Relaxed structures from a DFT study of S substituting for Al at the Σ7 (321)[-111] symmetric tilt grain boundary in CsCl-type NiAl

They can include metastable forms and reference structures, such as a clean host or a free molecule. Learned potentials proposed many of the starting structures, and made any amorphous part.

A slab (Al101Ni102S), relaxed in r2SCAN with the first 30 atoms held:
204
Lattice="8.267 -6.1864 0 6.6136 6.1864 0 0 0 38.38" pbc="T T F"
Al 2.469 1.008 17.353
Al 7.429 1.008 17.353
Al 12.389 1.008 17.353
Ni 3.372 -1.266 17.664
Ni 8.333 -1.266 17.664
Ni 13.293 -1.266 17.664
Al 5.861 -1.213 17.665
Al 10.822 -1.213 17.665
Al 7.515 4.973 17.665
Ni 8.164 -5.253 17.869
Ni 4.858 0.933 17.869
Ni 9.818 0.933 17.869
Al 9.157 -3.253 18.703
Ni 6.627 -3.219 18.742
Al 5.85 2.933 18.703
Al 10.81 2.933 18.703
Ni 3.32 2.967 18.742
Ni 8.281 2.967 18.742
Ni 4.914 -1.077 19.807
Ni 9.875 -1.077 19.807
Al 2.439 -1.022 19.806
Al 7.399 -1.022 19.806
Al 12.36 -1.022 19.806
Ni 6.568 5.109 19.807
Al 7.417 -4.951 20.29
Al 4.11 1.235 20.29
Al 9.071 1.235 20.29
Ni 1.628 1.28 20.394
Ni 6.588 1.28 20.394
Ni 11.548 1.28 20.394
S 2.195 0.362 6.231
Al 7.472 0.933 6.487
Al 12.461 0.935 6.511
Ni 8.281 -5.308 6.631
Ni 4.926 0.853 6.63
Ni 9.926 0.887 6.653
Al 5.904 -1.266 7.132
Al 10.837 -1.257 7.109
Al 7.467 4.829 7.146
Ni 8.357 -1.179 7.309
Ni 13.292 -1.218 7.327
Ni 3.405 -1.132 7.316
Al 5.854 2.727 7.819
Al 10.819 2.777 7.816
Ni 6.744 -3.429 7.928
Al 9.18 -3.391 7.852
Ni 8.356 2.729 7.962
Ni 3.442 2.832 8.034
Ni 1.812 0.632 8.582
Ni 6.691 0.538 8.789
Al 9.163 0.529 8.8
Al 14.143 0.524 8.774
Al 4.246 0.567 8.816
Ni 11.629 0.555 8.785
Ni 5.033 -1.691 9.433
Al 2.554 -1.682 9.48
Al 7.522 -1.683 9.496
Ni 10.013 -1.693 9.488
Al 12.489 -1.663 9.517
Ni 6.699 4.449 9.476
Al 5.891 -3.871 10.224
Al 2.578 2.295 10.24
Ni 8.384 -3.886 10.252
Ni 5.089 2.314 10.28
Al 7.548 2.289 10.254
Ni 10.038 2.302 10.258
Al 0.934 0.085 10.966
Ni 3.391 0.076 11.019
Al 5.876 0.071 11.041
Al 10.84 0.084 11.044
Ni 13.331 0.096 11.027
Ni 8.36 0.066 11.057
Al 4.229 -2.116 11.791
Ni 6.703 -2.13 11.785
Al 9.187 -2.128 11.805
Ni 11.664 -2.136 11.781
Al 5.886 4.077 11.806
Ni 8.358 4.062 11.767
Ni 10 -4.331 12.536
Ni 11.66 1.876 12.542
Al 7.533 -4.329 12.551
Al 4.218 1.848 12.557
Ni 6.689 1.865 12.552
Al 9.184 1.859 12.558
Al 2.596 -0.362 13.281
Al 7.554 -0.366 13.299
Al 12.518 -0.359 13.287
Ni 5.087 -0.344 13.342
Ni 10.042 -0.344 13.334
Ni 6.743 5.853 13.319
Al 5.886 -2.56 14.082
Ni 8.367 -2.609 14.137
Al 10.844 -2.566 14.081
Ni 5.057 3.582 14.126
Al 7.539 3.629 14.076
Ni 10.018 3.586 14.127
Ni 6.636 -4.761 14.833
Ni 3.326 1.42 14.834
Ni 8.288 1.427 14.835
Al 9.159 -4.8 14.896
Al 5.85 1.388 14.901
Al 10.811 1.39 14.894
Ni 1.855 -0.794 15.536
Ni 6.818 -0.794 15.544
Ni 11.775 -0.791 15.536
Al 4.277 -0.731 15.576
Al 9.239 -0.73 15.576
Al 5.932 5.455 15.568
Ni 5.026 -3.039 16.347
Ni 9.985 -3.04 16.348
Ni 6.679 3.151 16.344
Al 7.509 -3.152 16.43
Al 4.2 3.037 16.428
Al 9.161 3.037 16.428
Al 4.009 -2.751 21.327
Ni 6.446 -2.78 21.26
Al 8.968 -2.751 21.327
Ni 11.406 -2.78 21.26
Al 5.661 3.436 21.327
Ni 8.1 3.406 21.26
Al 0.785 -0.502 21.992
Ni 3.281 -0.479 21.967
Al 5.745 -0.502 21.992
Ni 8.241 -0.479 21.967
Al 10.705 -0.502 21.992
Ni 13.201 -0.479 21.967
Ni 8.153 -4.515 22.727
Ni 4.846 1.671 22.727
Ni 9.807 1.671 22.727
Al 2.382 1.669 22.752
Al 7.342 1.668 22.752
Al 12.302 1.669 22.752
Ni 4.89 -2.286 23.544
Al 7.354 -2.288 23.516
Ni 9.851 -2.286 23.543
Al 12.314 -2.288 23.516
Ni 6.544 3.9 23.543
Al 9.007 3.899 23.515
Ni 1.589 -0.087 24.286
Al 4.06 -0.08 24.293
Ni 6.55 -0.087 24.286
Al 9.021 -0.08 24.293
Ni 11.51 -0.088 24.286
Al 13.981 -0.08 24.293
Al 9 -4.068 25.035
Al 5.693 2.119 25.035
Al 10.653 2.118 25.035
Ni 6.523 -4.063 25.052
Ni 3.216 2.123 25.052
Ni 8.176 2.123 25.051
Ni 3.231 -1.849 25.814
Al 5.712 -1.847 25.832
Ni 8.191 -1.849 25.814
Al 10.672 -1.846 25.832
Ni 4.885 4.337 25.815
Al 7.365 4.34 25.832
Ni 8.176 -5.825 26.602
Al 2.396 0.36 26.588
Ni 4.869 0.362 26.602
Al 7.356 0.36 26.588
Ni 9.83 0.362 26.602
Al 12.316 0.36 26.588
Ni 4.846 -3.622 27.323
Al 7.337 -3.621 27.339
Ni 9.806 -3.622 27.324
Al 4.03 2.565 27.339
Ni 6.499 2.565 27.323
Al 8.99 2.565 27.339
Al 4.061 -1.401 28.136
Ni 6.554 -1.397 28.135
Al 9.022 -1.401 28.136
Ni 11.514 -1.397 28.135
Al 5.715 4.785 28.136
Ni 8.207 4.789 28.135
Al 9.004 -5.382 28.884
Ni 3.229 0.773 28.905
Al 5.698 0.805 28.884
Ni 8.189 0.773 28.905
Al 10.658 0.805 28.884
Ni 13.149 0.773 28.905
Al 5.677 -3.171 29.576
Ni 8.151 -3.157 29.598
Al 10.637 -3.171 29.576
Ni 4.844 3.03 29.598
Al 7.331 3.016 29.576
Ni 9.804 3.03 29.598
Ni 4.91 -0.939 30.438
Ni 9.87 -0.939 30.438
Ni 6.563 5.247 30.438
Al 2.399 -0.943 30.556
Al 7.36 -0.943 30.556
Al 12.32 -0.943 30.556
Ni 1.573 1.298 31.058
Ni 6.533 1.298 31.058
Ni 11.493 1.298 31.058
Al 7.365 -4.97 31.259
Al 4.059 1.216 31.259
Al 9.019 1.216 31.259
Ni 6.456 -2.831 31.721
Ni 11.416 -2.831 31.722
Ni 8.109 3.356 31.721
Al 4.022 -2.768 31.886
Al 8.982 -2.768 31.886
Al 5.675 3.419 31.886

A slab (Al101Ni102S), relaxed in r2SCAN with the first 30 atoms held:
204
Lattice="8.267 -6.1864 0 6.6136 6.1864 0 0 0 38.38" pbc="T T F"
Al 2.469 1.008 17.353
Al 7.429 1.008 17.353
Al 12.389 1.008 17.353
Ni 3.372 -1.266 17.664
Ni 8.333 -1.266 17.664
Ni 13.293 -1.266 17.664
Al 5.861 -1.213 17.665
Al 10.822 -1.213 17.665
Al 7.515 4.973 17.665
Ni 8.164 -5.253 17.869
Ni 4.858 0.933 17.869
Ni 9.818 0.933 17.869
Al 9.157 -3.253 18.703
Ni 6.627 -3.219 18.742
Al 5.85 2.933 18.703
Al 10.81 2.933 18.703
Ni 3.32 2.967 18.742
Ni 8.281 2.967 18.742
Ni 4.914 -1.077 19.807
Ni 9.875 -1.077 19.807
Al 2.439 -1.022 19.806
Al 7.399 -1.022 19.806
Al 12.36 -1.022 19.806
Ni 6.568 5.109 19.807
Al 7.417 -4.951 20.29
Al 4.11 1.235 20.29
Al 9.071 1.235 20.29
Ni 1.628 1.28 20.394
Ni 6.588 1.28 20.394
Ni 11.548 1.28 20.394
Al 7.503 0.925 6.493
Al 12.43 0.94 6.499
Ni 5.06 0.873 6.635
Ni 8.175 -5.3 6.681
Ni 9.932 0.884 6.664
Al 5.898 -1.269 7.138
Al 10.843 -1.269 7.12
Al 7.522 4.952 7.149
Ni 3.38 -1.175 7.324
Ni 8.368 -1.197 7.322
Ni 13.296 -1.204 7.312
Al 9.206 -3.445 7.833
Al 5.881 2.768 7.826
Al 10.827 2.787 7.82
Ni 6.735 -3.415 7.95
Ni 8.374 2.761 7.945
Ni 3.439 2.788 7.996
Ni 1.759 0.572 8.649
Ni 6.695 0.549 8.798
Al 9.165 0.533 8.803
Al 14.127 0.526 8.804
Al 4.205 0.551 8.75
Ni 11.632 0.56 8.787
Al 2.565 -1.674 9.482
Ni 5.06 -1.696 9.477
Al 7.533 -1.682 9.499
Ni 10.015 -1.702 9.487
Al 12.488 -1.68 9.493
Ni 6.71 4.467 9.485
Al 5.896 -3.876 10.24
Al 2.582 2.293 10.227
Al 7.551 2.302 10.245
Ni 8.391 -3.88 10.263
Ni 5.082 2.298 10.261
Ni 10.045 2.313 10.255
Al 0.927 0.084 10.988
Ni 3.394 0.078 11.003
Al 5.871 0.076 11.036
Ni 8.354 0.077 11.05
Al 10.833 0.082 11.04
Ni 13.315 0.08 11.036
Al 4.229 -2.113 11.8
Ni 6.709 -2.134 11.789
Al 9.19 -2.118 11.805
Ni 11.664 -2.136 11.77
Al 5.882 4.071 11.8
Ni 8.358 4.06 11.769
Ni 9.999 -4.324 12.53
Ni 6.688 1.866 12.547
Ni 11.654 1.873 12.546
Al 7.53 -4.335 12.555
Al 4.217 1.851 12.55
Al 9.181 1.86 12.558
Al 2.593 -0.359 13.279
Al 7.55 -0.36 13.299
Al 12.512 -0.362 13.29
Ni 5.079 -0.337 13.339
Ni 10.037 -0.336 13.335
Ni 6.738 5.851 13.326
Al 5.883 -2.557 14.084
Ni 8.361 -2.604 14.128
Al 10.842 -2.562 14.076
Ni 5.055 3.582 14.124
Al 7.537 3.63 14.077
Ni 10.016 3.588 14.126
Ni 6.633 -4.761 14.836
Ni 3.326 1.425 14.829
Ni 8.286 1.428 14.839
Al 9.157 -4.797 14.892
Al 5.848 1.39 14.898
Al 10.808 1.391 14.898
Ni 1.854 -0.79 15.537
Ni 6.816 -0.79 15.546
Ni 11.774 -0.792 15.538
Al 4.276 -0.728 15.576
Al 9.237 -0.73 15.575
Al 5.931 5.456 15.57
Ni 5.026 -3.039 16.347
Ni 9.985 -3.039 16.344
Ni 6.679 3.149 16.345
Al 7.509 -3.15 16.428
Al 4.199 3.037 16.427
Al 9.161 3.039 16.428
Al 4.01 -2.75 21.326
Ni 6.447 -2.781 21.261
Al 8.97 -2.752 21.328
Ni 11.407 -2.781 21.263
Al 5.662 3.436 21.327
Ni 8.099 3.408 21.259
Al 0.786 -0.502 21.993
Ni 3.283 -0.478 21.966
Al 5.747 -0.503 21.99
Ni 8.241 -0.48 21.966
Al 10.707 -0.504 21.991
Ni 13.203 -0.479 21.97
Ni 8.156 -4.517 22.732
Ni 4.849 1.67 22.726
Al 7.344 1.669 22.748
Ni 9.809 1.67 22.722
Al 2.383 1.667 22.754
Al 12.305 1.668 22.753
Ni 4.893 -2.284 23.541
Al 7.357 -2.29 23.515
Ni 9.854 -2.291 23.546
Al 12.317 -2.29 23.517
Ni 6.547 3.899 23.543
Al 9.008 3.9 23.512
Ni 1.592 -0.086 24.292
Al 4.065 -0.078 24.294
Ni 6.557 -0.089 24.277
Al 9.025 -0.083 24.288
Ni 11.514 -0.09 24.285
Al 13.986 -0.08 24.3
Al 9.004 -4.07 25.044
Al 5.698 2.116 25.037
Ni 8.181 2.12 25.04
Al 10.656 2.118 25.027
Ni 6.527 -4.061 25.056
Ni 3.222 2.122 25.056
Ni 8.192 -1.851 25.812
Al 10.672 -1.85 25.831
Ni 3.234 -1.847 25.804
Al 5.715 -1.843 25.83
Ni 4.885 4.331 25.816
Al 7.365 4.338 25.831
Ni 8.183 -5.823 26.62
Al 2.397 0.361 26.595
Ni 4.867 0.366 26.607
Al 7.354 0.361 26.58
Ni 9.828 0.364 26.591
Al 12.32 0.358 26.584
Ni 4.846 -3.622 27.306
Ni 9.812 -3.618 27.34
Ni 6.493 2.564 27.335
Al 8.99 2.569 27.326
Al 7.345 -3.62 27.351
Al 4.03 2.566 27.352
Al 4.056 -1.403 28.126
Ni 6.555 -1.396 28.139
Al 9.017 -1.399 28.126
Ni 11.503 -1.4 28.127
Al 5.711 4.781 28.141
Ni 8.201 4.788 28.129
Al 9.013 -5.377 28.916
Ni 3.222 0.775 28.927
Al 5.702 0.804 28.877
Ni 8.187 0.789 28.89
Al 10.661 0.804 28.871
Ni 13.151 0.762 28.893
Al 5.679 -3.186 29.551
Al 10.64 -3.163 29.604
Ni 8.17 -3.141 29.64
Ni 4.837 3.031 29.632
Al 7.336 3.024 29.571
Ni 9.805 3.022 29.584
Ni 4.917 -0.97 30.423
Ni 9.857 -0.943 30.408
Ni 6.562 5.241 30.441
Al 2.401 -0.957 30.538
Al 7.35 -0.923 30.537
Al 12.313 -0.952 30.555
Ni 11.496 1.289 31.044
Ni 1.629 1.273 31.134
Ni 6.568 1.308 31.051
Al 7.355 -4.972 31.232
Al 4.143 1.162 31.209
Al 9.038 1.198 31.263
Ni 6.437 -2.826 31.691
Ni 8.134 3.345 31.715
Ni 11.557 -2.922 31.771
Al 4.017 -2.78 31.879
Al 8.905 -2.658 31.915
Al 5.726 3.425 31.904
S 10.237 -3.916 33.193

A slab (Al101Ni102S), relaxed in r2SCAN with the first 30 atoms held:
204
Lattice="8.267 -6.1864 0 6.6136 6.1864 0 0 0 38.38" pbc="T T F"
Al 2.469 1.008 17.353
Al 7.429 1.008 17.353
Al 12.389 1.008 17.353
Ni 3.372 -1.266 17.664
Ni 8.333 -1.266 17.664
Ni 13.293 -1.266 17.664
Al 5.861 -1.213 17.665
Al 10.822 -1.213 17.665
Al 7.515 4.973 17.665
Ni 8.164 -5.253 17.869
Ni 4.858 0.933 17.869
Ni 9.818 0.933 17.869
Al 9.157 -3.253 18.703
Ni 6.627 -3.219 18.742
Al 5.85 2.933 18.703
Al 10.81 2.933 18.703
Ni 3.32 2.967 18.742
Ni 8.281 2.967 18.742
Ni 4.914 -1.077 19.807
Ni 9.875 -1.077 19.807
Al 2.439 -1.022 19.806
Al 7.399 -1.022 19.806
Al 12.36 -1.022 19.806
Ni 6.568 5.109 19.807
Al 7.417 -4.951 20.29
Al 4.11 1.235 20.29
Al 9.071 1.235 20.29
Ni 1.628 1.28 20.394
Ni 6.588 1.28 20.394
Ni 11.548 1.28 20.394
S 2.614 0.908 6.526
Al 7.488 0.951 6.491
Al 12.487 0.951 6.498
Ni 8.314 -5.311 6.634
Ni 9.937 0.894 6.649
Ni 4.917 0.888 6.668
Al 5.895 -1.242 7.143
Al 10.851 -1.247 7.119
Al 7.485 4.869 7.151
Ni 8.364 -1.167 7.309
Ni 13.32 -1.183 7.297
Ni 3.359 -1.088 7.312
Al 5.861 2.758 7.85
Al 10.822 2.797 7.806
Ni 6.723 -3.402 7.933
Al 9.142 -3.387 7.867
Ni 3.39 2.71 7.913
Ni 8.378 2.766 7.942
Ni 1.778 0.591 8.65
Al 9.17 0.542 8.797
Al 14.139 0.538 8.77
Ni 6.688 0.556 8.777
Ni 11.64 0.563 8.768
Al 4.259 0.53 8.861
Al 2.56 -1.681 9.493
Ni 5.047 -1.709 9.463
Al 7.527 -1.668 9.498
Ni 10.016 -1.708 9.466
Al 12.479 -1.696 9.46
Ni 6.697 4.471 9.488
Al 5.896 -3.879 10.23
Al 2.584 2.3 10.242
Al 7.551 2.305 10.244
Ni 8.387 -3.882 10.254
Ni 5.08 2.309 10.277
Ni 10.043 2.306 10.259
Al 0.921 0.087 10.993
Ni 3.384 0.076 11.038
Al 5.881 0.076 11.047
Al 10.835 0.079 11.027
Ni 13.315 0.076 11.011
Ni 8.353 0.085 11.053
Al 4.226 -2.118 11.802
Ni 6.703 -2.13 11.78
Al 9.189 -2.119 11.799
Ni 11.666 -2.127 11.761
Al 5.881 4.074 11.803
Ni 8.356 4.064 11.778
Al 7.529 -4.335 12.546
Ni 9.995 -4.324 12.541
Ni 11.658 1.869 12.542
Al 4.215 1.857 12.561
Ni 6.689 1.87 12.552
Al 9.183 1.861 12.558
Al 2.592 -0.359 13.291
Al 7.554 -0.364 13.298
Al 12.516 -0.361 13.282
Ni 5.08 -0.34 13.338
Ni 10.043 -0.338 13.331
Ni 6.737 5.85 13.33
Al 5.885 -2.559 14.079
Ni 8.365 -2.608 14.127
Al 10.845 -2.562 14.073
Ni 5.061 3.584 14.129
Al 7.539 3.629 14.082
Ni 10.016 3.586 14.132
Ni 6.634 -4.762 14.828
Ni 3.326 1.425 14.837
Ni 8.289 1.425 14.838
Al 9.157 -4.797 14.896
Al 5.849 1.388 14.902
Al 10.811 1.389 14.896
Ni 1.854 -0.79 15.542
Ni 6.817 -0.795 15.543
Ni 11.774 -0.793 15.534
Al 4.278 -0.729 15.576
Al 9.239 -0.734 15.573
Al 5.931 5.459 15.574
Ni 5.026 -3.038 16.345
Ni 9.987 -3.038 16.347
Ni 6.68 3.149 16.347
Al 7.509 -3.151 16.427
Al 4.2 3.037 16.429
Al 9.162 3.036 16.43
Al 4.009 -2.751 21.327
Ni 6.446 -2.78 21.26
Al 8.969 -2.751 21.327
Ni 11.406 -2.78 21.261
Al 5.661 3.436 21.327
Ni 8.1 3.406 21.26
Al 0.785 -0.502 21.992
Ni 3.281 -0.479 21.966
Al 5.745 -0.502 21.992
Ni 8.241 -0.479 21.967
Al 10.705 -0.502 21.992
Ni 13.201 -0.479 21.967
Ni 8.153 -4.515 22.727
Ni 4.846 1.671 22.727
Ni 9.807 1.671 22.727
Al 2.382 1.669 22.752
Al 7.341 1.668 22.752
Al 12.302 1.668 22.752
Ni 4.891 -2.286 23.544
Al 7.354 -2.288 23.515
Ni 9.851 -2.286 23.543
Al 12.314 -2.288 23.516
Ni 6.544 3.9 23.543
Al 9.007 3.899 23.516
Ni 1.59 -0.087 24.286
Al 4.061 -0.08 24.293
Ni 6.55 -0.087 24.286
Al 9.021 -0.08 24.293
Ni 11.51 -0.087 24.286
Al 13.981 -0.08 24.293
Al 9 -4.068 25.035
Al 5.693 2.118 25.035
Al 10.654 2.118 25.035
Ni 6.523 -4.063 25.052
Ni 3.216 2.123 25.052
Ni 8.176 2.123 25.051
Ni 3.231 -1.85 25.814
Al 5.712 -1.847 25.832
Ni 8.192 -1.85 25.814
Al 10.672 -1.847 25.832
Ni 4.885 4.337 25.815
Al 7.365 4.34 25.832
Ni 8.176 -5.825 26.602
Al 2.396 0.36 26.588
Ni 4.87 0.362 26.602
Al 7.356 0.36 26.588
Ni 9.83 0.362 26.602
Al 12.317 0.36 26.587
Ni 4.846 -3.622 27.324
Al 7.337 -3.621 27.339
Ni 9.806 -3.622 27.323
Al 4.03 2.565 27.339
Ni 6.5 2.565 27.323
Al 8.99 2.565 27.339
Al 4.062 -1.402 28.136
Ni 6.554 -1.398 28.135
Al 9.022 -1.402 28.136
Ni 11.514 -1.397 28.135
Al 5.715 4.785 28.136
Ni 8.207 4.789 28.135
Al 9.005 -5.382 28.884
Ni 3.229 0.773 28.905
Al 5.698 0.804 28.884
Ni 8.189 0.773 28.905
Al 10.658 0.804 28.884
Ni 13.149 0.773 28.905
Al 5.678 -3.171 29.576
Ni 8.151 -3.157 29.598
Al 10.638 -3.171 29.576
Ni 4.844 3.03 29.598
Al 7.331 3.016 29.576
Ni 9.804 3.03 29.598
Ni 4.91 -0.94 30.438
Ni 9.87 -0.94 30.437
Ni 6.563 5.247 30.438
Al 2.399 -0.944 30.556
Al 7.36 -0.943 30.556
Al 12.32 -0.944 30.556
Ni 1.573 1.298 31.057
Ni 6.533 1.298 31.058
Ni 11.493 1.298 31.058
Al 7.366 -4.97 31.259
Al 4.059 1.216 31.259
Al 9.019 1.216 31.259
Ni 6.456 -2.831 31.722
Ni 11.416 -2.831 31.722
Ni 8.11 3.356 31.722
Al 4.022 -2.768 31.886
Al 8.982 -2.768 31.886
Al 5.675 3.419 31.886
